Relaxed structures from a DFT study of WF6 adsorbed on fluorinated monoclinic ZrO2(-111), with 18.0 F per nm²

They can include metastable forms and reference structures, such as a clean host or a free molecule. Learned potentials proposed many of the starting structures, and made any amorphous part.

A slab (F54O48WZr36), relaxed in r2SCAN+rVV10 with the first 48 atoms held:
139
Lattice="11.9703 0 0 -4.9808 11.1149 0 0 0 32" pbc="T T F"
F 9.416 1.998 5.005
F 3.769 5.708 5.004
F -1.879 9.416 5
F 6.556 1.361 5.582
F 0.907 5.067 5.582
F 7.224 8.771 5.582
F 2.499 2.95 5.812
F 8.819 6.657 5.812
F 3.168 10.36 5.813
F -0.054 2.424 5.918
F 6.268 6.127 5.92
F 0.618 9.832 5.919
F 1.662 0.015 6.116
F 7.983 3.722 6.116
F 2.332 7.427 6.116
F 10.669 0.321 6.457
F 5.018 4.027 6.457
F -0.633 7.733 6.457
Zr 9.733 2.516 6.792
Zr 4.082 6.221 6.792
Zr -1.568 9.925 6.79
O 4.276 0.652 6.855
O -1.375 4.358 6.854
O 4.945 8.062 6.856
Zr 6.382 0.217 7.083
Zr 0.731 3.923 7.081
Zr 7.05 7.628 7.082
Zr 3.832 2.529 7.253
Zr -1.818 6.235 7.253
Zr 4.502 9.94 7.253
F 8.421 0.907 7.529
F 2.77 4.612 7.528
F -2.88 8.319 7.529
Zr 0.495 0.382 7.725
Zr 6.815 4.087 7.724
Zr 1.165 7.793 7.724
F 1.828 2.098 7.913
F 8.149 5.802 7.914
F 2.499 9.507 7.915
O 5.924 2.207 7.965
O 0.273 5.912 7.965
O 6.593 9.617 7.966
O -0.662 2.122 8.224
O 5.658 5.827 8.225
O 0.008 9.533 8.225
O 8.57 3.279 8.473
O 2.92 6.984 8.473
O -2.73 10.69 8.473
O 3.852 2.963 9.209
O -1.798 6.666 9.197
O 4.522 10.379 9.195
O 6.652 0.248 9.514
O 1.013 3.948 9.528
O 7.324 7.649 9.508
O 0.224 0.29 9.839
O 6.542 3.993 9.842
O 0.894 7.694 9.839
Zr 5.553 2.024 10.14
Zr -0.093 5.725 10.129
Zr 6.226 9.429 10.123
O 4.251 0.463 10.322
Zr -0.28 2.364 10.341
O -1.398 4.168 10.311
Zr 6.036 6.067 10.334
O 4.918 7.872 10.296
Zr 0.384 9.774 10.332
Zr 8.608 3.541 10.544
Zr 2.959 7.248 10.539
Zr -2.697 10.947 10.541
O 9.725 1.738 10.567
O 4.071 5.441 10.567
O -1.582 9.145 10.553
Zr 8.422 0.179 10.743
Zr -2.881 7.588 10.745
Zr 2.78 3.876 10.774
O 1.785 1.9 11.04
O 8.101 5.613 11.031
O 2.442 9.323 11.023
O 7.325 1.961 11.37
O 1.675 5.66 11.388
O -3.986 9.365 11.362
O 4.475 2.93 11.724
O -1.173 6.648 11.675
O 5.144 10.336 11.677
O -0.242 2.631 12.406
O 6.078 6.356 12.396
O 0.404 10.013 12.401
O 3.337 7.518 12.645
O 2.649 0.047 12.655
O 8.978 3.79 12.664
O 2.397 3.675 12.929
O -3.25 7.406 12.898
O 3.073 11.098 12.889
F 0.169 0.098 12.965
F 6.492 3.827 12.952
F 0.85 7.508 12.973
Zr 1.51 1.806 13.146
Zr 7.83 5.532 13.139
Zr 2.177 9.235 13.137
F 5.577 1.251 13.349
F -0.121 5.002 13.345
F 6.22 8.696 13.359
Zr -1.165 7.075 13.627
Zr 5.157 10.768 13.624
Zr 4.517 3.368 13.683
Zr 1.943 5.68 13.748
Zr 7.62 1.972 13.786
Zr -3.704 9.394 13.789
O 4.047 5.262 13.918
O 9.731 1.541 13.976
O -1.605 8.955 14.031
Zr -1.404 3.391 14.11
Zr 4.902 7.1 14.084
Zr -0.742 10.79 14.088
F 3.329 1.815 14.382
F -2.364 5.587 14.433
F 3.964 9.276 14.435
F 6.642 5.854 14.749
F 0.352 2.177 14.764
F 1.018 9.599 14.755
F 5.993 2.874 15.02
F 8.463 3.428 14.992
F 2.746 7.135 14.959
F -2.924 10.881 14.972
F 0.146 6.684 15.076
F 6.495 10.357 15.069
F 7.516 0.781 15.272
F 1.673 4.563 15.256
F 8.084 8.232 15.282
F 4.558 0.191 15.886
F -1.062 3.911 15.894
F 5.21 7.56 15.891
F 3.93 3.701 16.116
F 2.506 1.897 17.219
F 5.051 2.108 17.855
W 3.588 3.203 17.91
F 2.172 4.359 17.983
F 4.677 4.587 18.418
F 3.262 2.673 19.622

A slab (F54O48WZr36), relaxed in r2SCAN+rVV10 with the first 48 atoms held:
139
Lattice="11.9703 0 0 -4.9808 11.1149 0 0 0 32" pbc="T T F"
F 9.416 1.998 5.005
F 3.769 5.708 5.004
F -1.879 9.416 5
F 6.556 1.361 5.582
F 0.907 5.067 5.582
F 7.224 8.771 5.582
F 2.499 2.95 5.812
F 8.819 6.657 5.812
F 3.168 10.36 5.813
F -0.054 2.424 5.918
F 6.268 6.127 5.92
F 0.618 9.832 5.919
F 1.662 0.015 6.116
F 7.983 3.722 6.116
F 2.332 7.427 6.116
F 10.669 0.321 6.457
F 5.018 4.027 6.457
F -0.633 7.733 6.457
Zr 9.733 2.516 6.792
Zr 4.082 6.221 6.792
Zr -1.568 9.925 6.79
O 4.276 0.652 6.855
O -1.375 4.358 6.854
O 4.945 8.062 6.856
Zr 6.382 0.217 7.083
Zr 0.731 3.923 7.081
Zr 7.05 7.628 7.082
Zr 3.832 2.529 7.253
Zr -1.818 6.235 7.253
Zr 4.502 9.94 7.253
F 8.421 0.907 7.529
F 2.77 4.612 7.528
F -2.88 8.319 7.529
Zr 0.495 0.382 7.725
Zr 6.815 4.087 7.724
Zr 1.165 7.793 7.724
F 1.828 2.098 7.913
F 8.149 5.802 7.914
F 2.499 9.507 7.915
O 5.924 2.207 7.965
O 0.273 5.912 7.965
O 6.593 9.617 7.966
O -0.662 2.122 8.224
O 5.658 5.827 8.225
O 0.008 9.533 8.225
O 8.57 3.279 8.473
O 2.92 6.984 8.473
O -2.73 10.69 8.473
O 3.853 2.962 9.196
O -1.799 6.675 9.195
O 4.521 10.374 9.21
O 6.664 0.243 9.528
O 1.004 3.944 9.505
O 7.321 7.658 9.516
O 0.222 0.288 9.842
O 6.545 3.99 9.84
O 0.894 7.702 9.839
Zr 5.558 2.019 10.129
Zr -0.094 5.724 10.121
Zr 6.221 9.435 10.143
O 4.252 0.463 10.309
Zr -0.284 2.363 10.332
O -1.402 4.167 10.293
Zr 6.036 6.069 10.334
O 4.921 7.873 10.326
Zr 0.39 9.775 10.34
Zr 8.609 3.543 10.538
Zr 2.954 7.24 10.542
Zr -2.692 10.95 10.544
O 9.722 1.736 10.568
O 4.07 5.44 10.555
O -1.576 9.148 10.568
Zr 2.77 3.884 10.742
Zr -2.879 7.588 10.745
Zr 8.431 0.173 10.776
O 1.781 1.909 11.029
O 8.094 5.616 11.027
O 2.458 9.312 11.042
O 7.325 1.955 11.387
O 1.662 5.66 11.357
O -3.975 9.371 11.371
O 4.476 2.94 11.675
O -1.175 6.63 11.675
O 5.143 10.343 11.726
O -0.245 2.65 12.395
O 6.059 6.31 12.405
O 0.43 10.048 12.404
O 8.995 3.809 12.64
O 2.657 0.085 12.664
O 3.309 7.443 12.654
O 2.402 3.705 12.896
O -3.245 7.391 12.893
O 3.07 11.092 12.941
F 0.171 0.127 12.952
F 6.5 3.803 12.969
F 0.837 7.513 12.962
Zr 1.512 1.83 13.135
Zr 7.83 5.524 13.145
Zr 2.18 9.216 13.142
F 5.535 1.301 13.353
F -0.093 4.994 13.36
F 6.255 8.667 13.352
Zr 4.484 3.375 13.626
Zr -1.161 7.066 13.621
Zr 5.188 10.778 13.688
Zr 7.593 1.982 13.758
Zr 1.953 5.696 13.784
Zr -3.675 9.386 13.784
O 9.7 1.561 13.957
O 4.048 5.254 14.034
O -1.565 8.954 13.971
Zr -1.414 3.4 14.078
Zr 4.914 7.089 14.092
Zr -0.732 10.805 14.111
F 4.005 9.205 14.349
F 3.287 1.884 14.429
F -2.345 5.57 14.434
F 0.334 2.167 14.746
F 6.671 5.9 14.76
F 1.028 9.599 14.762
F 8.373 3.471 14.94
F 2.729 7.179 14.977
F 6.673 10.297 15.022
F -2.831 10.839 14.994
F 5.787 2.994 15.081
F 0.176 6.659 15.068
F 7.323 0.895 15.286
F 1.769 4.537 15.281
F 8.194 8.199 15.274
F 4.589 0.212 15.895
F -1.131 3.83 15.9
F 5.239 7.624 15.882
F 4.543 10.983 16.067
F 11.39 1.088 17.348
F 8.975 1.998 17.442
W 9.771 0.405 17.864
F 5.582 9.904 18.195
F 3.154 10.793 18.239
F 10.019 0.934 19.588

A slab (F54O48WZr36), relaxed in r2SCAN+rVV10 with the first 48 atoms held:
139
Lattice="11.9703 0 0 -4.9808 11.1149 0 0 0 32" pbc="T T F"
F 9.416 1.998 5.005
F 3.769 5.708 5.004
F -1.879 9.416 5
F 6.556 1.361 5.582
F 0.907 5.067 5.582
F 7.224 8.771 5.582
F 2.499 2.95 5.812
F 8.819 6.657 5.812
F 3.168 10.36 5.813
F -0.054 2.424 5.918
F 6.268 6.127 5.92
F 0.618 9.832 5.919
F 1.662 0.015 6.116
F 7.983 3.722 6.116
F 2.332 7.427 6.116
F 10.669 0.321 6.457
F 5.018 4.027 6.457
F -0.633 7.733 6.457
Zr 9.733 2.516 6.792
Zr 4.082 6.221 6.792
Zr -1.568 9.925 6.79
O 4.276 0.652 6.855
O -1.375 4.358 6.854
O 4.945 8.062 6.856
Zr 6.382 0.217 7.083
Zr 0.731 3.923 7.081
Zr 7.05 7.628 7.082
Zr 3.832 2.529 7.253
Zr -1.818 6.235 7.253
Zr 4.502 9.94 7.253
F 8.421 0.907 7.529
F 2.77 4.612 7.528
F -2.88 8.319 7.529
Zr 0.495 0.382 7.725
Zr 6.815 4.087 7.724
Zr 1.165 7.793 7.724
F 1.828 2.098 7.913
F 8.149 5.802 7.914
F 2.499 9.507 7.915
O 5.924 2.207 7.965
O 0.273 5.912 7.965
O 6.593 9.617 7.966
O -0.662 2.122 8.224
O 5.658 5.827 8.225
O 0.008 9.533 8.225
O 8.57 3.279 8.473
O 2.92 6.984 8.473
O -2.73 10.69 8.473
O 3.852 2.971 9.191
O -1.799 6.673 9.218
O 4.527 10.37 9.198
O 6.654 0.236 9.502
O 0.998 3.957 9.522
O 7.344 7.66 9.545
O 0.227 0.281 9.841
O 6.547 3.999 9.839
O 0.89 7.701 9.843
Zr 5.559 2.02 10.119
Zr 6.225 9.426 10.131
Zr -0.108 5.737 10.166
O 4.247 0.465 10.296
Zr -0.282 2.367 10.331
O -1.402 4.165 10.322
Zr 6.045 6.075 10.338
O 4.919 7.874 10.295
Zr 0.389 9.774 10.334
Zr 8.605 3.528 10.541
Zr 2.956 7.247 10.543
Zr -2.685 10.958 10.524
O 9.726 1.728 10.556
O 4.078 5.447 10.568
O -1.577 9.149 10.568
Zr 8.423 0.174 10.744
Zr 2.773 3.892 10.74
Zr -2.847 7.573 10.801
O 1.781 1.91 11.022
O 8.116 5.604 11.045
O 2.452 9.319 11.027
O 7.313 1.947 11.348
O 1.678 5.675 11.372
O -3.963 9.367 11.411
O 4.473 2.924 11.668
O 5.148 10.328 11.686
O -1.193 6.625 11.76
O -0.254 2.627 12.396
O 6.089 6.372 12.387
O 0.442 10.09 12.391
O 2.632 0.068 12.645
O 8.943 3.704 12.647
O 3.323 7.505 12.666
O 8.062 0.001 12.892
F 0.171 0.123 12.94
O 2.41 3.693 12.88
F 6.483 3.82 12.937
O -3.268 7.4 12.989
F 0.834 7.551 12.958
Zr 1.509 1.84 13.133
Zr 7.837 5.506 13.128
Zr 2.184 9.25 13.133
F 5.562 1.301 13.342
F -0.037 4.966 13.379
F 6.267 8.717 13.394
Zr 4.498 3.367 13.613
Zr 5.166 10.783 13.639
Zr -3.647 9.454 13.652
Zr 7.611 1.998 13.775
Zr 1.995 5.687 13.792
Zr -1.111 7.082 13.777
O 4.107 5.256 13.934
O -1.59 9.002 13.868
O 9.712 1.544 14.031
Zr -1.402 3.384 14.091
Zr 4.934 7.108 14.098
Zr -0.722 10.828 14.088
F -2.302 5.447 14.284
F 3.308 1.859 14.4
F 3.967 9.291 14.428
F 6.658 5.875 14.729
F 0.984 9.558 14.745
F 0.359 2.198 14.751
F -2.902 10.883 14.932
F 5.844 2.958 15.049
F 8.386 3.468 14.977
F 0.432 6.591 15.039
F 2.888 7.114 15.015
F 6.503 10.426 15.068
F 7.432 0.825 15.264
F 1.94 4.473 15.266
F 8.119 8.379 15.389
F -1.804 7.285 15.835
F 4.606 0.228 15.866
F -1.073 3.917 15.877
F 5.356 7.667 15.861
F 8.163 6.308 16.79
F -2.142 9.449 17.034
W -3.035 7.869 17.343
F 7.511 8.988 17.61
F -1.471 7.402 18.178
F 8.374 7.388 19.025

A slab (F54O48WZr36), relaxed in r2SCAN+rVV10 with the first 48 atoms held:
139
Lattice="11.9703 0 0 -4.9808 11.1149 0 0 0 32" pbc="T T F"
F 9.416 1.998 5.005
F 3.769 5.708 5.004
F -1.879 9.416 5
F 6.556 1.361 5.582
F 0.907 5.067 5.582
F 7.224 8.771 5.582
F 2.499 2.95 5.812
F 8.819 6.657 5.812
F 3.168 10.36 5.813
F -0.054 2.424 5.918
F 6.268 6.127 5.92
F 0.618 9.832 5.919
F 1.662 0.015 6.116
F 7.983 3.722 6.116
F 2.332 7.427 6.116
F 10.669 0.321 6.457
F 5.018 4.027 6.457
F -0.633 7.733 6.457
Zr 9.733 2.516 6.792
Zr 4.082 6.221 6.792
Zr -1.568 9.925 6.79
O 4.276 0.652 6.855
O -1.375 4.358 6.854
O 4.945 8.062 6.856
Zr 6.382 0.217 7.083
Zr 0.731 3.923 7.081
Zr 7.05 7.628 7.082
Zr 3.832 2.529 7.253
Zr -1.818 6.235 7.253
Zr 4.502 9.94 7.253
F 8.421 0.907 7.529
F 2.77 4.612 7.528
F -2.88 8.319 7.529
Zr 0.495 0.382 7.725
Zr 6.815 4.087 7.724
Zr 1.165 7.793 7.724
F 1.828 2.098 7.913
F 8.149 5.802 7.914
F 2.499 9.507 7.915
O 5.924 2.207 7.965
O 0.273 5.912 7.965
O 6.593 9.617 7.966
O -0.662 2.122 8.224
O 5.658 5.827 8.225
O 0.008 9.533 8.225
O 8.57 3.279 8.473
O 2.92 6.984 8.473
O -2.73 10.69 8.473
O 3.853 2.962 9.196
O -1.799 6.675 9.195
O 4.521 10.374 9.21
O 6.664 0.242 9.528
O 1.004 3.944 9.505
O 7.321 7.658 9.516
O 0.222 0.288 9.842
O 6.545 3.99 9.84
O 0.894 7.702 9.839
Zr 5.558 2.019 10.129
Zr -0.094 5.724 10.121
Zr 6.221 9.435 10.143
O 4.252 0.463 10.309
Zr -0.284 2.363 10.332
O -1.402 4.167 10.293
Zr 6.036 6.068 10.334
O 4.921 7.872 10.325
Zr 0.389 9.775 10.34
Zr 8.609 3.543 10.538
Zr 2.954 7.24 10.542
Zr -2.692 10.95 10.544
O 9.722 1.736 10.568
O 4.069 5.439 10.555
O -1.576 9.148 10.568
Zr 2.77 3.883 10.742
Zr -2.879 7.588 10.745
Zr 8.431 0.173 10.776
O 1.78 1.909 11.029
O 8.094 5.616 11.027
O 2.458 9.312 11.042
O 7.325 1.955 11.387
O 1.662 5.659 11.358
O -3.975 9.371 11.371
O 4.476 2.94 11.674
O -1.176 6.63 11.675
O 5.143 10.342 11.726
O -0.245 2.65 12.395
O 6.059 6.31 12.405
O 0.429 10.048 12.404
O 8.995 3.809 12.64
O 2.657 0.085 12.664
O 3.309 7.442 12.654
O 2.402 3.704 12.896
O -3.246 7.391 12.893
O 3.069 11.092 12.941
F 0.171 0.127 12.952
F 6.499 3.803 12.969
F 0.836 7.513 12.962
Zr 1.512 1.83 13.135
Zr 7.83 5.525 13.144
Zr 2.179 9.216 13.142
F 5.535 1.301 13.353
F -0.094 4.994 13.36
F 6.255 8.667 13.352
Zr 4.483 3.375 13.626
Zr -1.161 7.066 13.621
Zr 5.188 10.778 13.688
Zr 7.592 1.982 13.758
Zr 1.952 5.696 13.783
Zr -3.676 9.386 13.784
O 9.7 1.561 13.956
O 4.048 5.253 14.033
O -1.565 8.954 13.971
Zr -1.414 3.4 14.078
Zr 4.913 7.089 14.092
Zr -0.733 10.805 14.111
F 4.005 9.204 14.347
F 3.287 1.884 14.43
F -2.346 5.57 14.434
F 0.333 2.165 14.746
F 6.67 5.9 14.76
F 1.028 9.599 14.762
F 8.373 3.47 14.94
F 2.729 7.179 14.977
F 6.673 10.297 15.022
F -2.831 10.839 14.994
F 5.787 2.994 15.081
F 0.175 6.659 15.068
F 7.322 0.896 15.285
F 1.768 4.537 15.28
F 8.195 8.199 15.274
F 4.589 0.211 15.895
F -1.131 3.829 15.9
F 5.239 7.624 15.882
F 4.54 10.982 16.06
F 11.369 1.067 17.381
F 8.962 2.001 17.43
W 9.734 0.399 17.864
F 5.523 9.89 18.209
F 3.102 10.801 18.2
F 9.95 0.921 19.594

A slab (F54O48WZr36), relaxed in r2SCAN+rVV10 with the first 48 atoms held:
139
Lattice="11.9703 0 0 -4.9808 11.1149 0 0 0 32" pbc="T T F"
F 9.416 1.998 5.005
F 3.769 5.708 5.004
F -1.879 9.416 5
F 6.556 1.361 5.582
F 0.907 5.067 5.582
F 7.224 8.771 5.582
F 2.499 2.95 5.812
F 8.819 6.657 5.812
F 3.168 10.36 5.813
F -0.054 2.424 5.918
F 6.268 6.127 5.92
F 0.618 9.832 5.919
F 1.662 0.015 6.116
F 7.983 3.722 6.116
F 2.332 7.427 6.116
F 10.669 0.321 6.457
F 5.018 4.027 6.457
F -0.633 7.733 6.457
Zr 9.733 2.516 6.792
Zr 4.082 6.221 6.792
Zr -1.568 9.925 6.79
O 4.276 0.652 6.855
O -1.375 4.358 6.854
O 4.945 8.062 6.856
Zr 6.382 0.217 7.083
Zr 0.731 3.923 7.081
Zr 7.05 7.628 7.082
Zr 3.832 2.529 7.253
Zr -1.818 6.235 7.253
Zr 4.502 9.94 7.253
F 8.421 0.907 7.529
F 2.77 4.612 7.528
F -2.88 8.319 7.529
Zr 0.495 0.382 7.725
Zr 6.815 4.087 7.724
Zr 1.165 7.793 7.724
F 1.828 2.098 7.913
F 8.149 5.802 7.914
F 2.499 9.507 7.915
O 5.924 2.207 7.965
O 0.273 5.912 7.965
O 6.593 9.617 7.966
O -0.662 2.122 8.224
O 5.658 5.827 8.225
O 0.008 9.533 8.225
O 8.57 3.279 8.473
O 2.92 6.984 8.473
O -2.73 10.69 8.473
O 3.851 2.964 9.2
O -1.799 6.67 9.2
O 4.521 10.376 9.199
O 6.656 0.241 9.513
O 1.006 3.946 9.514
O 7.326 7.652 9.514
O 0.224 0.289 9.84
O 6.544 3.994 9.84
O 0.894 7.698 9.84
Zr 5.558 2.02 10.126
Zr -0.093 5.725 10.127
Zr 6.227 9.43 10.127
O 4.253 0.461 10.314
Zr -0.283 2.362 10.338
O -1.398 4.166 10.312
Zr 6.036 6.067 10.336
O 4.921 7.872 10.309
Zr 0.386 9.772 10.337
Zr 8.607 3.539 10.543
Zr 2.957 7.245 10.544
Zr -2.694 10.95 10.544
O 9.721 1.736 10.564
O 4.07 5.441 10.563
O -1.58 9.146 10.563
Zr 8.42 0.178 10.75
Zr 2.768 3.883 10.751
Zr -2.881 7.589 10.751
O 1.779 1.907 11.037
O 8.101 5.613 11.033
O 2.448 9.318 11.034
O 7.32 1.958 11.367
O 1.67 5.662 11.369
O -3.981 9.369 11.368
O 4.476 2.935 11.684
O -1.172 6.64 11.685
O 5.147 10.345 11.684
O -0.256 2.612 12.407
O 6.066 6.326 12.4
O 0.411 10.017 12.406
O 2.668 0.082 12.658
O 8.989 3.788 12.655
O 3.337 7.496 12.659
O 2.399 3.69 12.906
O -3.249 7.398 12.905
O 3.069 11.102 12.903
F 0.18 0.095 12.976
F 6.5 3.805 12.97
F 0.854 7.502 12.979
Zr 1.51 1.815 13.149
Zr 7.834 5.522 13.139
Zr 2.18 9.227 13.145
F 5.552 1.265 13.343
F -0.094 4.977 13.36
F 6.223 8.685 13.355
Zr 4.496 3.362 13.625
Zr -1.154 7.068 13.63
Zr 5.162 10.774 13.629
Zr 7.591 1.967 13.805
Zr 1.948 5.672 13.805
Zr -3.708 9.379 13.807
O 9.7 1.539 14.021
O 4.054 5.242 14.003
O -1.601 8.947 14.024
Zr -1.416 3.383 14.102
Zr 4.907 7.087 14.102
Zr -0.744 10.79 14.1
F 3.303 1.873 14.43
F -2.348 5.577 14.427
F 3.968 9.284 14.431
F 6.659 5.89 14.741
F 0.345 2.184 14.761
F 1.015 9.587 14.759
F 8.387 3.463 14.969
F 2.758 7.153 14.98
F -2.909 10.871 14.973
F 5.853 2.907 15.051
F 0.188 6.638 15.069
F 6.505 10.345 15.068
F 7.433 0.805 15.295
F 1.784 4.52 15.3
F 8.095 8.225 15.3
F 4.565 0.197 15.884
F -1.103 3.892 15.893
F 5.253 7.62 15.883
F 5.334 4.884 16.935
F 7.898 5.507 17.095
F 7.094 3.117 17.666
W 6.642 4.803 18.24
F 6.189 6.498 18.777
F 5.407 4.088 19.396
F 7.906 4.706 19.566
